Relaxed structures from a DFT study of Ni(CO)4 adsorbed on Ni/Si-terminated NiSi(111) precovered with 2.6 Si per nm²

They can include metastable forms and reference structures, such as a clean host or a free molecule. Learned potentials proposed many of the starting structures, and made any amorphous part.

A slab (C4Ni43O4Si51), relaxed in rev-vdW-DF2 with the first 51 atoms held:
102
Lattice="12.2077 0 0 -3.6401 9.4845 0 0 0 27.5" pbc="T T F"
Si 10.925 0.632 6
Si 5.643 3.794 6
Si 0.36 6.955 6
Ni 10.224 2.833 6.214
Ni 4.942 5.995 6.214
Ni -0.341 9.156 6.214
Si 5.426 0.475 6.349
Si 0.144 3.637 6.349
Si 7.069 6.798 6.349
Si 1.746 1.488 6.425
Si 8.671 4.65 6.425
Si 3.389 7.811 6.425
Ni 3.874 2.291 6.56
Ni -1.409 5.453 6.56
Ni 5.516 8.614 6.56
Si 8.455 1.331 6.774
Si 3.172 4.492 6.774
Si -2.11 7.654 6.774
Ni 6.365 2.25 7.511
Ni 1.083 5.412 7.511
Ni 8.008 8.573 7.511
Ni -0.119 1.743 7.78
Ni 6.806 4.905 7.78
Ni 1.523 8.066 7.78
Si 9.998 2.662 8.517
Si 4.716 5.824 8.517
Si -0.567 8.985 8.517
Ni 2.372 1.702 8.731
Ni 9.297 4.863 8.731
Ni 4.015 8.025 8.731
Si 6.102 0.357 8.942
Si 4.499 2.505 8.866
Si 0.82 3.518 8.942
Si -0.783 5.667 8.866
Si 7.745 6.68 8.942
Si 6.142 8.828 8.866
Ni 8.229 1.16 9.077
Ni 2.947 4.321 9.077
Ni -2.336 7.483 9.077
Si 0.603 0.2 9.291
Si 7.528 3.361 9.291
Si 2.246 6.522 9.291
Ni 10.721 1.119 10.028
Ni 5.438 4.28 10.028
Ni 0.156 7.441 10.028
Ni 4.236 0.612 10.296
Ni -1.046 3.773 10.296
Ni 5.879 6.934 10.296
Si 2.147 1.531 11.033
Si 9.072 4.692 11.033
Si 3.789 7.854 11.033
Ni 6.741 0.563 11.228
Ni 1.46 3.725 11.229
Ni 8.385 6.887 11.23
Si 8.873 1.347 11.428
Si 5.19 2.381 11.435
Si 3.592 4.512 11.432
Si -0.092 5.543 11.434
Si -1.69 7.674 11.431
Si 6.833 8.704 11.432
Ni 0.389 0.018 11.608
Ni 7.312 3.179 11.607
Ni 2.03 6.341 11.609
Si -0.308 2.229 11.79
Si 6.614 5.391 11.795
Si 1.331 8.552 11.796
Ni 9.787 3.142 12.545
Ni 4.501 6.309 12.557
Ni -0.78 9.47 12.556
Ni 3.334 2.548 12.809
Ni -1.949 5.708 12.807
Ni 4.977 8.871 12.807
Si 6.56 0.324 13.549
Si 1.275 3.482 13.551
Si 8.205 6.643 13.554
Ni 5.729 2.451 13.718
Ni 0.444 5.612 13.719
Ni 7.371 8.773 13.712
Si 9.604 1.175 14.021
Ni -0.431 1.797 13.986
Si 7.89 2.912 13.986
Si 4.322 4.335 14.027
Ni 6.497 4.96 13.993
Si 2.602 6.061 13.996
Si -0.962 7.498 14.026
Ni 1.214 8.123 13.994
Si -2.679 9.229 13.994
Si 4.204 0.848 14.341
Si -1.086 4.008 14.325
Si 5.848 7.168 14.334
Si 2.033 1.668 14.895
Si 8.956 4.832 14.907
Si 3.677 7.984 14.881
O 7.367 1.508 17.318
O 7.724 8.085 17.349
C 8.44 1.339 17.687
C 7.22 9.048 17.716
O -0.32 3.37 17.812
C 11.184 2.485 18.003
Ni 10.101 1.077 18.362
C 9.94 0.914 20.158
O 9.837 0.811 21.295

A slab (C4Ni43O4Si51), relaxed in rev-vdW-DF2 with the first 51 atoms held:
102
Lattice="12.2077 0 0 -3.6401 9.4845 0 0 0 27.5" pbc="T T F"
Si 10.925 0.632 6
Si 5.643 3.794 6
Si 0.36 6.955 6
Ni 10.224 2.833 6.214
Ni 4.942 5.995 6.214
Ni -0.341 9.156 6.214
Si 5.426 0.475 6.349
Si 0.144 3.637 6.349
Si 7.069 6.798 6.349
Si 1.746 1.488 6.425
Si 8.671 4.65 6.425
Si 3.389 7.811 6.425
Ni 3.874 2.291 6.56
Ni -1.409 5.453 6.56
Ni 5.516 8.614 6.56
Si 8.455 1.331 6.774
Si 3.172 4.492 6.774
Si -2.11 7.654 6.774
Ni 6.365 2.25 7.511
Ni 1.083 5.412 7.511
Ni 8.008 8.573 7.511
Ni -0.119 1.743 7.78
Ni 6.806 4.905 7.78
Ni 1.523 8.066 7.78
Si 9.998 2.662 8.517
Si 4.716 5.824 8.517
Si -0.567 8.985 8.517
Ni 2.372 1.702 8.731
Ni 9.297 4.863 8.731
Ni 4.015 8.025 8.731
Si 6.102 0.357 8.942
Si 4.499 2.505 8.866
Si 0.82 3.518 8.942
Si -0.783 5.667 8.866
Si 7.745 6.68 8.942
Si 6.142 8.828 8.866
Ni 8.229 1.16 9.077
Ni 2.947 4.321 9.077
Ni -2.336 7.483 9.077
Si 0.603 0.2 9.291
Si 7.528 3.361 9.291
Si 2.246 6.522 9.291
Ni 10.721 1.119 10.028
Ni 5.438 4.28 10.028
Ni 0.156 7.441 10.028
Ni 4.236 0.612 10.296
Ni -1.046 3.773 10.296
Ni 5.879 6.934 10.296
Si 2.147 1.531 11.033
Si 9.072 4.692 11.033
Si 3.789 7.854 11.033
Ni 6.741 0.563 11.227
Ni 1.461 3.725 11.228
Ni 8.385 6.886 11.229
Si 8.873 1.349 11.427
Si 5.191 2.381 11.434
Si 3.593 4.513 11.432
Si -0.091 5.543 11.434
Si -1.69 7.674 11.432
Si 6.834 8.704 11.431
Ni 0.389 0.018 11.608
Ni 7.313 3.179 11.608
Ni 2.03 6.34 11.609
Si -0.309 2.229 11.79
Si 6.613 5.391 11.795
Si 1.331 8.552 11.795
Ni 9.787 3.144 12.548
Ni 4.501 6.31 12.56
Ni -0.78 9.47 12.557
Ni 3.337 2.546 12.808
Ni -1.947 5.706 12.808
Ni 4.978 8.869 12.807
Si 6.561 0.321 13.547
Si 1.276 3.479 13.549
Si 8.205 6.641 13.55
Ni 5.731 2.449 13.719
Ni 0.445 5.608 13.719
Ni 7.372 8.77 13.712
Si 9.607 1.173 14.013
Ni -0.428 1.794 13.986
Si 7.89 2.904 13.99
Si 4.325 4.333 14.026
Ni 6.5 4.958 13.994
Si 2.602 6.054 13.996
Si -0.959 7.495 14.026
Ni 1.217 8.118 13.993
Si -2.678 9.223 13.992
Si 4.208 0.844 14.342
Si -1.082 4.004 14.331
Si 5.851 7.167 14.34
Si 2.038 1.662 14.884
Si 8.958 4.826 14.898
Si 3.678 7.978 14.874
O 8.143 7.94 17.303
O 7.785 1.325 17.384
C 8.863 1.165 17.742
C 7.651 8.901 17.693
O 0.04 3.26 17.778
C -0.627 2.352 17.99
Ni 10.543 0.918 18.375
C 10.45 0.735 20.175
O 10.394 0.616 21.314

A slab (C4Ni43O4Si51), relaxed in rev-vdW-DF2 with the first 51 atoms held:
102
Lattice="12.2077 0 0 -3.6401 9.4845 0 0 0 27.5" pbc="T T F"
Si 10.925 0.632 6
Si 5.643 3.794 6
Si 0.36 6.955 6
Ni 10.224 2.833 6.214
Ni 4.942 5.995 6.214
Ni -0.341 9.156 6.214
Si 5.426 0.475 6.349
Si 0.144 3.637 6.349
Si 7.069 6.798 6.349
Si 1.746 1.488 6.425
Si 8.671 4.65 6.425
Si 3.389 7.811 6.425
Ni 3.874 2.291 6.56
Ni -1.409 5.453 6.56
Ni 5.516 8.614 6.56
Si 8.455 1.331 6.774
Si 3.172 4.492 6.774
Si -2.11 7.654 6.774
Ni 6.365 2.25 7.511
Ni 1.083 5.412 7.511
Ni 8.008 8.573 7.511
Ni -0.119 1.743 7.78
Ni 6.806 4.905 7.78
Ni 1.523 8.066 7.78
Si 9.998 2.662 8.517
Si 4.716 5.824 8.517
Si -0.567 8.985 8.517
Ni 2.372 1.702 8.731
Ni 9.297 4.863 8.731
Ni 4.015 8.025 8.731
Si 6.102 0.357 8.942
Si 4.499 2.505 8.866
Si 0.82 3.518 8.942
Si -0.783 5.667 8.866
Si 7.745 6.68 8.942
Si 6.142 8.828 8.866
Ni 8.229 1.16 9.077
Ni 2.947 4.321 9.077
Ni -2.336 7.483 9.077
Si 0.603 0.2 9.291
Si 7.528 3.361 9.291
Si 2.246 6.522 9.291
Ni 10.721 1.119 10.028
Ni 5.438 4.28 10.028
Ni 0.156 7.441 10.028
Ni 4.236 0.612 10.296
Ni -1.046 3.773 10.296
Ni 5.879 6.934 10.296
Si 2.147 1.531 11.033
Si 9.072 4.692 11.033
Si 3.789 7.854 11.033
Ni 6.742 0.563 11.23
Ni 1.458 3.724 11.227
Ni 8.386 6.887 11.228
Si 8.875 1.351 11.432
Si 5.191 2.381 11.432
Si 3.59 4.509 11.428
Si -0.092 5.543 11.435
Si -1.69 7.674 11.432
Si 6.833 8.704 11.434
Ni 0.388 0.018 11.609
Ni 7.314 3.179 11.608
Ni 2.03 6.341 11.607
Si -0.312 2.229 11.796
Si 6.618 5.391 11.79
Si 1.331 8.552 11.795
Ni 4.505 6.303 12.544
Ni 9.785 3.147 12.557
Ni -0.782 9.471 12.558
Ni 3.335 2.547 12.807
Ni -1.947 5.709 12.809
Ni 4.977 8.869 12.807
Si 1.278 3.485 13.548
Si 6.562 0.319 13.554
Si 8.2 6.642 13.551
Ni 5.729 2.449 13.713
Ni 0.448 5.612 13.718
Ni 7.369 8.772 13.719
Si 9.604 1.174 14.025
Ni -0.428 1.798 13.994
Si 7.886 2.904 13.995
Si 4.322 4.337 14.02
Ni 6.495 4.957 13.985
Si 2.608 6.073 13.987
Si -0.959 7.495 14.027
Ni 1.215 8.121 13.993
Si -2.681 9.22 13.996
Si 4.206 0.845 14.335
Si -1.077 4.008 14.341
Si 5.839 7.168 14.325
Si 2.034 1.659 14.878
Si 8.96 4.828 14.892
Si 3.674 7.993 14.907
O 2.156 4.635 17.32
O 6.138 1.719 17.361
C 5.642 2.688 17.724
C 3.231 4.471 17.686
O 6.693 6.487 17.774
C 5.983 5.61 17.977
Ni 4.894 4.212 18.357
C 4.739 4.074 20.157
O 4.639 3.987 21.295

A slab (C4Ni43O4Si51), relaxed in rev-vdW-DF2 with the first 51 atoms held:
102
Lattice="12.2077 0 0 -3.6401 9.4845 0 0 0 27.5" pbc="T T F"
Si 10.925 0.632 6
Si 5.643 3.794 6
Si 0.36 6.955 6
Ni 10.224 2.833 6.214
Ni 4.942 5.995 6.214
Ni -0.341 9.156 6.214
Si 5.426 0.475 6.349
Si 0.144 3.637 6.349
Si 7.069 6.798 6.349
Si 1.746 1.488 6.425
Si 8.671 4.65 6.425
Si 3.389 7.811 6.425
Ni 3.874 2.291 6.56
Ni -1.409 5.453 6.56
Ni 5.516 8.614 6.56
Si 8.455 1.331 6.774
Si 3.172 4.492 6.774
Si -2.11 7.654 6.774
Ni 6.365 2.25 7.511
Ni 1.083 5.412 7.511
Ni 8.008 8.573 7.511
Ni -0.119 1.743 7.78
Ni 6.806 4.905 7.78
Ni 1.523 8.066 7.78
Si 9.998 2.662 8.517
Si 4.716 5.824 8.517
Si -0.567 8.985 8.517
Ni 2.372 1.702 8.731
Ni 9.297 4.863 8.731
Ni 4.015 8.025 8.731
Si 6.102 0.357 8.942
Si 4.499 2.505 8.866
Si 0.82 3.518 8.942
Si -0.783 5.667 8.866
Si 7.745 6.68 8.942
Si 6.142 8.828 8.866
Ni 8.229 1.16 9.077
Ni 2.947 4.321 9.077
Ni -2.336 7.483 9.077
Si 0.603 0.2 9.291
Si 7.528 3.361 9.291
Si 2.246 6.522 9.291
Ni 10.721 1.119 10.028
Ni 5.438 4.28 10.028
Ni 0.156 7.441 10.028
Ni 4.236 0.612 10.296
Ni -1.046 3.773 10.296
Ni 5.879 6.934 10.296
Si 2.147 1.531 11.033
Si 9.072 4.692 11.033
Si 3.789 7.854 11.033
Ni 6.741 0.563 11.228
Ni 1.461 3.726 11.229
Ni 8.385 6.886 11.23
Si 8.873 1.348 11.427
Si 5.19 2.381 11.435
Si 3.593 4.513 11.432
Si -0.091 5.542 11.434
Si -1.69 7.673 11.431
Si 6.833 8.704 11.432
Ni 0.389 0.018 11.607
Ni 7.312 3.179 11.607
Ni 2.03 6.341 11.609
Si -0.308 2.229 11.791
Si 6.614 5.391 11.796
Si 1.332 8.552 11.795
Ni 9.787 3.143 12.546
Ni 4.501 6.31 12.56
Ni -0.779 9.469 12.555
Ni 3.335 2.547 12.809
Ni -1.949 5.708 12.807
Ni 4.977 8.87 12.807
Si 6.56 0.324 13.549
Si 1.275 3.481 13.551
Si 8.205 6.643 13.553
Ni 5.729 2.451 13.719
Ni 0.444 5.611 13.719
Ni 7.372 8.773 13.711
Si 9.605 1.175 14.015
Ni -0.43 1.797 13.987
Si 7.89 2.91 13.988
Si 4.323 4.335 14.027
Ni 6.497 4.961 13.994
Si 2.602 6.059 13.997
Si -0.962 7.497 14.026
Ni 1.214 8.122 13.993
Si -2.677 9.229 13.991
Si 4.204 0.847 14.341
Si -1.085 4.007 14.328
Si 5.85 7.17 14.339
Si 2.033 1.667 14.894
Si 8.956 4.83 14.905
Si 3.677 7.983 14.878
O 8.147 8.132 17.294
O 7.709 1.412 17.374
C 8.791 1.278 17.731
C 7.626 9.076 17.686
O -0.074 3.451 17.798
C -0.725 2.529 18
Ni 10.474 1.07 18.371
C 10.37 0.875 20.168
O 10.306 0.746 21.305

A slab (C4Ni43O4Si51), relaxed in rev-vdW-DF2 with the first 51 atoms held:
102
Lattice="12.2077 0 0 -3.6401 9.4845 0 0 0 27.5" pbc="T T F"
Si 10.925 0.632 6
Si 5.643 3.794 6
Si 0.36 6.955 6
Ni 10.224 2.833 6.214
Ni 4.942 5.995 6.214
Ni -0.341 9.156 6.214
Si 5.426 0.475 6.349
Si 0.144 3.637 6.349
Si 7.069 6.798 6.349
Si 1.746 1.488 6.425
Si 8.671 4.65 6.425
Si 3.389 7.811 6.425
Ni 3.874 2.291 6.56
Ni -1.409 5.453 6.56
Ni 5.516 8.614 6.56
Si 8.455 1.331 6.774
Si 3.172 4.492 6.774
Si -2.11 7.654 6.774
Ni 6.365 2.25 7.511
Ni 1.083 5.412 7.511
Ni 8.008 8.573 7.511
Ni -0.119 1.743 7.78
Ni 6.806 4.905 7.78
Ni 1.523 8.066 7.78
Si 9.998 2.662 8.517
Si 4.716 5.824 8.517
Si -0.567 8.985 8.517
Ni 2.372 1.702 8.731
Ni 9.297 4.863 8.731
Ni 4.015 8.025 8.731
Si 6.102 0.357 8.942
Si 4.499 2.505 8.866
Si 0.82 3.518 8.942
Si -0.783 5.667 8.866
Si 7.745 6.68 8.942
Si 6.142 8.828 8.866
Ni 8.229 1.16 9.077
Ni 2.947 4.321 9.077
Ni -2.336 7.483 9.077
Si 0.603 0.2 9.291
Si 7.528 3.361 9.291
Si 2.246 6.522 9.291
Ni 10.721 1.119 10.028
Ni 5.438 4.28 10.028
Ni 0.156 7.441 10.028
Ni 4.236 0.612 10.296
Ni -1.046 3.773 10.296
Ni 5.879 6.934 10.296
Si 2.147 1.531 11.033
Si 9.072 4.692 11.033
Si 3.789 7.854 11.033
Ni 6.742 0.563 11.23
Ni 1.458 3.725 11.229
Ni 8.385 6.887 11.227
Si 8.875 1.352 11.432
Si 5.191 2.38 11.433
Si 3.59 4.51 11.425
Si -0.093 5.543 11.436
Si -1.691 7.675 11.432
Si 6.833 8.704 11.435
Ni 0.388 0.018 11.61
Ni 7.313 3.179 11.607
Ni 2.03 6.342 11.608
Si -0.312 2.23 11.795
Si 6.617 5.391 11.793
Si 1.331 8.553 11.796
Ni 4.504 6.304 12.545
Ni 9.786 3.15 12.557
Ni -0.781 9.471 12.558
Ni 3.334 2.547 12.805
Ni -1.948 5.711 12.809
Ni 4.975 8.87 12.807
Si 8.197 6.647 13.547
Si 6.56 0.322 13.553
Si 1.28 3.487 13.551
Ni 5.726 2.452 13.717
Ni 0.448 5.616 13.72
Ni 7.368 8.775 13.72
Si 9.603 1.174 14.027
Ni -0.43 1.8 13.993
Si 7.885 2.901 13.988
Si 4.319 4.338 14.007
Ni 6.493 4.962 13.991
Si 2.607 6.078 13.991
Si -0.963 7.499 14.026
Ni 1.211 8.126 13.994
Si -2.681 9.229 13.999
Si 4.202 0.851 14.343
Si -1.073 4.01 14.342
Si 5.836 7.173 14.327
Si 2.031 1.669 14.892
Si 8.962 4.823 14.873
Si 3.671 8.001 14.912
O 7.222 2.329 17.444
O 3.22 5.045 17.493
O 7.589 7.228 17.572
C 6.764 3.319 17.798
C 4.314 4.979 17.833
C 6.982 6.302 17.872
Ni 6.028 4.857 18.41
C 6.037 4.822 20.221
O 6.044 4.802 21.367
